Relaxed structures from a DFT study of Co at the Σ11 (332)[1-10] symmetric tilt grain boundary in fcc Cu

They can include metastable forms and reference structures, such as a clean host or a free molecule. Learned potentials proposed many of the starting structures, and made any amorphous part.

A slab (1 Co and 247 Cu atoms, net moment 1.9 μB), relaxed in r2SCAN with the first 40 atoms held:
248
Lattice="10.1135 0 0 5.0567 11.8591 0 0 0 36.2" pbc="T T F"
Cu 3.795 3.041 16.538
Cu 6.323 3.041 16.538
Cu 8.852 3.041 16.538
Cu 11.379 3.041 16.538
Cu 2.531 0.816 16.65
Cu 5.059 0.816 16.65
Cu 7.587 0.816 16.65
Cu 10.115 0.816 16.65
Cu 6.323 10.397 17.02
Cu 8.852 10.397 17.02
Cu 11.379 10.397 17.02
Cu 13.908 10.397 17.02
Cu 3.795 6.149 17.54
Cu 6.323 6.149 17.54
Cu 8.852 6.149 17.54
Cu 11.379 6.149 17.54
Cu 5.059 8.313 17.496
Cu 7.587 8.313 17.496
Cu 10.115 8.313 17.496
Cu 12.644 8.313 17.496
Cu 1.266 0.22 18.663
Cu 3.795 0.22 18.663
Cu 6.323 0.22 18.663
Cu 8.852 0.22 18.663
Cu 2.531 2.384 18.707
Cu 5.059 2.384 18.707
Cu 7.587 2.384 18.707
Cu 10.115 2.384 18.707
Cu 3.795 4.467 19.183
Cu 6.323 4.467 19.183
Cu 8.852 4.467 19.183
Cu 11.379 4.467 19.183
Cu 5.059 6.745 19.553
Cu 7.587 6.745 19.553
Cu 10.115 6.745 19.553
Cu 12.644 6.745 19.553
Cu 6.323 8.971 19.665
Cu 8.852 8.971 19.665
Cu 11.379 8.971 19.665
Cu 13.908 8.971 19.665
Cu 6.32 11.563 6.494
Cu 8.848 11.563 6.495
Cu 11.377 11.563 6.494
Cu 13.905 11.563 6.494
Cu 5.056 9.448 6.796
Cu 7.584 9.448 6.796
Cu 10.113 9.448 6.796
Cu 12.641 9.448 6.796
Cu 3.792 7.311 7.146
Cu 6.32 7.311 7.147
Cu 8.849 7.311 7.146
Cu 11.377 7.311 7.146
Cu 2.528 5.165 7.499
Cu 5.056 5.165 7.499
Cu 7.584 5.165 7.499
Cu 10.113 5.165 7.499
Cu 3.792 3.021 7.85
Cu 6.321 3.021 7.85
Cu 8.849 3.021 7.85
Cu 11.378 3.021 7.85
Cu 2.528 0.906 8.238
Cu 5.056 0.906 8.238
Cu 7.585 0.906 8.238
Cu 10.113 0.906 8.238
Cu 6.322 10.575 8.7
Cu 8.85 10.575 8.7
Cu 11.378 10.575 8.7
Cu 13.907 10.575 8.7
Cu 5.058 8.391 9.038
Cu 7.586 8.391 9.038
Cu 10.115 8.391 9.038
Cu 12.643 8.391 9.038
Cu 3.793 6.219 9.392
Cu 6.322 6.219 9.392
Cu 8.85 6.219 9.392
Cu 11.378 6.219 9.392
Cu 2.53 4.052 9.755
Cu 5.059 4.052 9.755
Cu 7.587 4.052 9.755
Cu 10.115 4.052 9.755
Cu 1.267 1.911 10.167
Cu 3.795 1.911 10.167
Cu 6.323 1.911 10.167
Cu 8.852 1.911 10.167
Cu 5.06 11.649 10.591
Cu 7.589 11.649 10.591
Cu 10.117 11.649 10.591
Cu 12.645 11.649 10.591
Cu 6.325 9.474 10.936
Cu 8.853 9.474 10.936
Cu 11.381 9.474 10.936
Cu 13.91 9.474 10.936
Cu 5.06 7.298 11.287
Cu 7.589 7.298 11.287
Cu 10.117 7.298 11.287
Cu 12.645 7.298 11.287
Cu 3.796 5.125 11.654
Cu 6.324 5.125 11.654
Cu 8.853 5.125 11.654
Cu 11.381 5.125 11.654
Cu 2.53 2.976 12.062
Cu 5.059 2.976 12.062
Cu 7.587 2.976 12.062
Cu 10.115 2.976 12.062
Cu 1.265 0.861 12.523
Cu 3.793 0.861 12.523
Cu 6.321 0.861 12.523
Cu 8.85 0.861 12.523
Cu 5.057 10.546 12.851
Cu 7.585 10.546 12.851
Cu 10.114 10.546 12.851
Cu 12.642 10.546 12.851
Cu 3.792 8.378 13.187
Cu 6.32 8.378 13.187
Cu 8.848 8.378 13.187
Cu 11.377 8.378 13.187
Cu 5.057 6.207 13.545
Cu 7.585 6.207 13.546
Cu 10.113 6.207 13.545
Cu 12.642 6.207 13.546
Cu 3.793 4.03 13.945
Cu 6.322 4.03 13.945
Cu 8.85 4.03 13.945
Cu 11.378 4.03 13.945
Cu 2.53 1.956 14.467
Cu 5.058 1.956 14.467
Cu 7.586 1.956 14.467
Cu 10.115 1.956 14.467
Cu 6.323 11.606 14.767
Cu 8.851 11.605 14.767
Cu 11.379 11.606 14.767
Cu 13.908 11.605 14.766
Cu 5.058 9.428 15.109
Cu 7.587 9.428 15.109
Cu 10.115 9.427 15.109
Cu 12.643 9.428 15.109
Cu 3.795 7.3 15.439
Cu 6.324 7.3 15.439
Cu 8.852 7.3 15.439
Cu 11.38 7.301 15.439
Cu 2.531 5.069 15.776
Cu 5.059 5.069 15.775
Cu 7.587 5.069 15.776
Cu 10.116 5.069 15.775
Cu 5.059 10.999 20.427
Cu 7.588 10.999 20.427
Cu 10.116 10.998 20.427
Cu 12.644 10.999 20.427
Cu 1.267 1.371 20.764
Cu 3.795 1.371 20.764
Cu 6.323 1.371 20.764
Cu 8.852 1.371 20.764
Cu 2.53 3.498 21.094
Cu 5.059 3.498 21.095
Cu 7.587 3.498 21.094
Cu 10.115 3.498 21.094
Cu 3.795 5.676 21.437
Cu 6.323 5.676 21.437
Cu 8.851 5.676 21.437
Cu 11.38 5.676 21.436
Cu 5.058 7.885 21.736
Cu 7.586 7.885 21.735
Cu 10.115 7.885 21.736
Cu 12.644 7.885 21.735
Cu 6.322 9.96 22.256
Cu 8.85 9.959 22.257
Cu 11.379 9.959 22.257
Cu 13.907 9.96 22.256
Cu 2.528 0.278 22.658
Cu 5.057 0.277 22.657
Cu 7.585 0.278 22.658
Cu 10.114 0.278 22.657
Cu 1.264 2.449 23.016
Cu 3.793 2.448 23.016
Cu 6.32 2.448 23.016
Cu 8.849 2.449 23.016
Cu 2.529 4.617 23.354
Cu 5.057 4.617 23.354
Cu 7.585 4.617 23.353
Cu 10.114 4.617 23.354
Cu 3.793 6.79 23.681
Cu 6.322 6.79 23.68
Cu 8.85 6.79 23.679
Cu 11.379 6.79 23.679
Cu 5.059 8.905 24.139
Cu 7.586 8.906 24.139
Cu 10.116 8.906 24.138
Cu 12.645 8.906 24.139
Cu 6.324 11.055 24.549
Cu 8.853 11.054 24.549
Cu 11.382 11.054 24.549
Cu 13.911 11.055 24.549
Cu 2.533 1.368 24.916
Cu 5.061 1.366 24.916
Cu 7.589 1.368 24.916
Cu 10.117 1.368 24.916
Cu 3.797 3.543 25.267
Cu 6.325 3.543 25.267
Cu 8.853 3.544 25.267
Cu 11.382 3.543 25.267
Cu 2.531 5.72 25.616
Cu 5.061 5.719 25.613
Cu 7.59 5.719 25.615
Cu 10.118 5.721 25.616
Cu 3.796 7.84 26.035
Cu 6.322 7.84 26.034
Cu 8.85 7.842 26.034
Cu 11.382 7.842 26.034
Cu 7.586 9.982 26.448
Cu 10.115 9.979 26.448
Cu 12.645 9.982 26.448
Cu 5.059 9.98 26.451
Cu 1.265 0.288 26.811
Cu 3.793 0.287 26.811
Cu 6.322 0.287 26.811
Cu 8.85 0.288 26.811
Cu 2.531 2.459 27.165
Cu 5.058 2.458 27.165
Cu 7.586 2.459 27.165
Cu 10.115 2.458 27.164
Cu 3.795 4.642 27.503
Cu 6.32 4.642 27.503
Cu 8.848 4.64 27.506
Cu 11.381 4.641 27.506
Cu 5.057 6.834 27.963
Cu 7.584 6.835 27.967
Co 10.113 6.825 27.968
Cu 12.643 6.835 27.968
Cu 6.322 8.948 28.357
Cu 8.85 8.949 28.357
Cu 13.906 8.949 28.357
Cu 11.378 8.95 28.356
Cu 5.057 11.094 28.705
Cu 7.584 11.095 28.705
Cu 10.113 11.094 28.705
Cu 12.643 11.095 28.705
Cu 1.264 1.382 29.057
Cu 3.793 1.379 29.057
Cu 6.32 1.379 29.057
Cu 8.85 1.382 29.057
Cu 2.531 3.515 29.409
Cu 5.057 3.519 29.408
Cu 7.581 3.515 29.408
Cu 10.113 3.519 29.404
Cu 3.793 5.633 29.71
Cu 6.32 5.634 29.709
Cu 8.846 5.634 29.72
Cu 11.381 5.633 29.72

A slab (1 Co and 248 Cu atoms, net moment 1.8 μB), relaxed in r2SCAN with the first 40 atoms held:
249
Lattice="10.1135 0 0 5.0567 11.8591 0 0 0 36.2" pbc="T T F"
Cu 3.795 3.041 16.538
Cu 6.323 3.041 16.538
Cu 8.852 3.041 16.538
Cu 11.379 3.041 16.538
Cu 2.531 0.816 16.65
Cu 5.059 0.816 16.65
Cu 7.587 0.816 16.65
Cu 10.115 0.816 16.65
Cu 6.323 10.397 17.02
Cu 8.852 10.397 17.02
Cu 11.379 10.397 17.02
Cu 13.908 10.397 17.02
Cu 3.795 6.149 17.54
Cu 6.323 6.149 17.54
Cu 8.852 6.149 17.54
Cu 11.379 6.149 17.54
Cu 5.059 8.313 17.496
Cu 7.587 8.313 17.496
Cu 10.115 8.313 17.496
Cu 12.644 8.313 17.496
Cu 1.266 0.22 18.663
Cu 3.795 0.22 18.663
Cu 6.323 0.22 18.663
Cu 8.852 0.22 18.663
Cu 2.531 2.384 18.707
Cu 5.059 2.384 18.707
Cu 7.587 2.384 18.707
Cu 10.115 2.384 18.707
Cu 3.795 4.467 19.183
Cu 6.323 4.467 19.183
Cu 8.852 4.467 19.183
Cu 11.379 4.467 19.183
Cu 5.059 6.745 19.553
Cu 7.587 6.745 19.553
Cu 10.115 6.745 19.553
Cu 12.644 6.745 19.553
Cu 6.323 8.971 19.665
Cu 8.852 8.971 19.665
Cu 11.379 8.971 19.665
Cu 13.908 8.971 19.665
Cu 2.529 1.82 6.145
Cu 6.324 11.578 6.454
Cu 8.847 11.578 6.454
Cu 11.377 11.561 6.485
Cu 13.907 11.561 6.485
Cu 7.586 9.449 6.798
Cu 12.642 9.448 6.787
Cu 5.058 9.452 6.793
Cu 10.112 9.453 6.792
Cu 3.792 7.311 7.142
Cu 6.321 7.314 7.144
Cu 8.851 7.314 7.144
Cu 11.379 7.311 7.141
Cu 2.529 5.158 7.476
Cu 5.062 5.171 7.494
Cu 7.586 5.169 7.495
Cu 10.109 5.171 7.494
Cu 3.803 3.034 7.84
Cu 6.326 3.024 7.85
Cu 8.847 3.024 7.849
Cu 11.369 3.034 7.84
Cu 5.061 0.904 8.232
Cu 7.586 0.904 8.234
Cu 10.111 0.904 8.232
Co 2.529 0.863 8.296
Cu 6.318 10.557 8.695
Cu 8.855 10.558 8.695
Cu 11.379 10.574 8.693
Cu 13.907 10.573 8.693
Cu 5.056 8.385 9.036
Cu 7.588 8.384 9.038
Cu 10.119 8.386 9.035
Cu 12.644 8.39 9.032
Cu 3.79 6.212 9.385
Cu 6.321 6.217 9.392
Cu 8.852 6.217 9.392
Cu 11.383 6.212 9.385
Cu 2.531 4.05 9.762
Cu 5.058 4.052 9.755
Cu 7.588 4.054 9.754
Cu 10.117 4.053 9.755
Cu 1.265 1.917 10.181
Cu 3.798 1.917 10.181
Cu 6.324 1.912 10.164
Cu 8.853 1.912 10.164
Cu 5.064 11.647 10.583
Cu 7.589 11.644 10.591
Cu 10.115 11.648 10.583
Cu 12.646 11.648 10.587
Cu 6.325 9.467 10.938
Cu 8.855 9.467 10.939
Cu 11.382 9.474 10.93
Cu 13.911 9.474 10.93
Cu 5.059 7.295 11.284
Cu 7.59 7.295 11.286
Cu 10.12 7.295 11.284
Cu 12.646 7.296 11.282
Cu 3.797 5.126 11.656
Cu 6.325 5.125 11.655
Cu 8.854 5.125 11.655
Cu 11.381 5.126 11.656
Cu 2.531 2.978 12.074
Cu 5.061 2.977 12.068
Cu 7.588 2.975 12.061
Cu 10.114 2.977 12.068
Cu 1.265 0.859 12.527
Cu 3.795 0.86 12.527
Cu 6.322 0.86 12.518
Cu 8.851 0.86 12.518
Cu 5.057 10.545 12.848
Cu 7.586 10.545 12.849
Cu 10.115 10.546 12.847
Cu 12.643 10.546 12.848
Cu 3.792 8.378 13.184
Cu 6.32 8.376 13.188
Cu 8.85 8.376 13.188
Cu 11.378 8.379 13.184
Cu 5.057 6.207 13.546
Cu 7.586 6.207 13.546
Cu 10.114 6.207 13.546
Cu 12.642 6.207 13.545
Cu 3.795 4.031 13.949
Cu 6.324 4.03 13.947
Cu 8.849 4.03 13.947
Cu 11.378 4.031 13.949
Cu 2.53 1.955 14.469
Cu 5.06 1.955 14.468
Cu 7.587 1.954 14.464
Cu 10.114 1.955 14.467
Cu 6.323 11.604 14.767
Cu 8.852 11.604 14.767
Cu 11.38 11.605 14.764
Cu 13.908 11.605 14.764
Cu 5.059 9.427 15.108
Cu 7.588 9.427 15.108
Cu 10.116 9.427 15.108
Cu 12.644 9.427 15.109
Cu 3.796 7.301 15.438
Cu 6.324 7.3 15.44
Cu 8.853 7.3 15.44
Cu 11.381 7.301 15.438
Cu 2.531 5.069 15.777
Cu 5.06 5.069 15.776
Cu 7.588 5.069 15.777
Cu 10.116 5.069 15.776
Cu 5.059 10.999 20.428
Cu 7.588 10.999 20.427
Cu 10.116 10.999 20.427
Cu 12.644 10.999 20.427
Cu 1.267 1.371 20.764
Cu 3.796 1.371 20.764
Cu 6.324 1.371 20.764
Cu 8.852 1.371 20.764
Cu 2.53 3.498 21.094
Cu 5.059 3.498 21.094
Cu 7.587 3.498 21.094
Cu 10.116 3.498 21.094
Cu 3.795 5.676 21.437
Cu 6.323 5.676 21.436
Cu 8.852 5.676 21.437
Cu 11.38 5.676 21.437
Cu 5.059 7.886 21.735
Cu 7.587 7.886 21.735
Cu 10.115 7.886 21.735
Cu 12.644 7.886 21.735
Cu 6.322 9.96 22.258
Cu 8.851 9.96 22.258
Cu 11.379 9.96 22.258
Cu 13.907 9.96 22.258
Cu 2.529 0.278 22.658
Cu 5.057 0.278 22.658
Cu 7.586 0.278 22.658
Cu 10.114 0.278 22.658
Cu 1.264 2.449 23.016
Cu 3.792 2.449 23.016
Cu 6.321 2.449 23.016
Cu 8.849 2.449 23.016
Cu 2.529 4.617 23.353
Cu 5.058 4.617 23.353
Cu 7.586 4.617 23.352
Cu 10.115 4.617 23.353
Cu 3.795 6.791 23.68
Cu 6.323 6.791 23.68
Cu 8.851 6.792 23.68
Cu 11.38 6.792 23.68
Cu 5.06 8.906 24.14
Cu 7.588 8.906 24.14
Cu 10.117 8.906 24.141
Cu 12.645 8.906 24.14
Cu 6.326 11.056 24.549
Cu 8.854 11.056 24.549
Cu 11.383 11.056 24.549
Cu 13.911 11.056 24.549
Cu 2.533 1.369 24.916
Cu 5.062 1.369 24.916
Cu 7.59 1.369 24.916
Cu 10.119 1.369 24.916
Cu 3.798 3.545 25.267
Cu 6.326 3.545 25.267
Cu 8.854 3.545 25.267
Cu 11.383 3.545 25.268
Cu 2.534 5.721 25.612
Cu 5.062 5.72 25.612
Cu 7.59 5.72 25.612
Cu 10.119 5.721 25.612
Cu 3.797 7.841 26.036
Cu 6.325 7.841 26.036
Cu 8.853 7.841 26.036
Cu 11.382 7.841 26.036
Cu 5.06 9.982 26.448
Cu 7.588 9.982 26.448
Cu 10.117 9.982 26.448
Cu 12.645 9.982 26.448
Cu 1.267 0.29 26.811
Cu 3.795 0.29 26.811
Cu 6.323 0.29 26.811
Cu 8.852 0.29 26.811
Cu 2.531 2.462 27.165
Cu 5.06 2.462 27.165
Cu 7.588 2.462 27.165
Cu 10.116 2.462 27.165
Cu 3.795 4.646 27.503
Cu 6.323 4.646 27.503
Cu 8.852 4.646 27.503
Cu 11.38 4.646 27.503
Cu 5.058 6.836 27.965
Cu 7.587 6.836 27.965
Cu 10.115 6.836 27.965
Cu 12.643 6.836 27.965
Cu 6.323 8.951 28.353
Cu 8.851 8.951 28.353
Cu 11.379 8.951 28.353
Cu 13.908 8.951 28.353
Cu 5.058 11.095 28.704
Cu 7.586 11.095 28.705
Cu 10.115 11.095 28.705
Cu 12.643 11.095 28.704
Cu 1.266 1.382 29.056
Cu 3.794 1.382 29.057
Cu 6.322 1.382 29.057
Cu 8.851 1.382 29.056
Cu 2.529 3.519 29.407
Cu 5.058 3.519 29.407
Cu 7.586 3.519 29.407
Cu 10.115 3.519 29.407
Cu 3.793 5.635 29.709
Cu 6.322 5.635 29.708
Cu 8.85 5.635 29.708
Cu 11.379 5.634 29.709
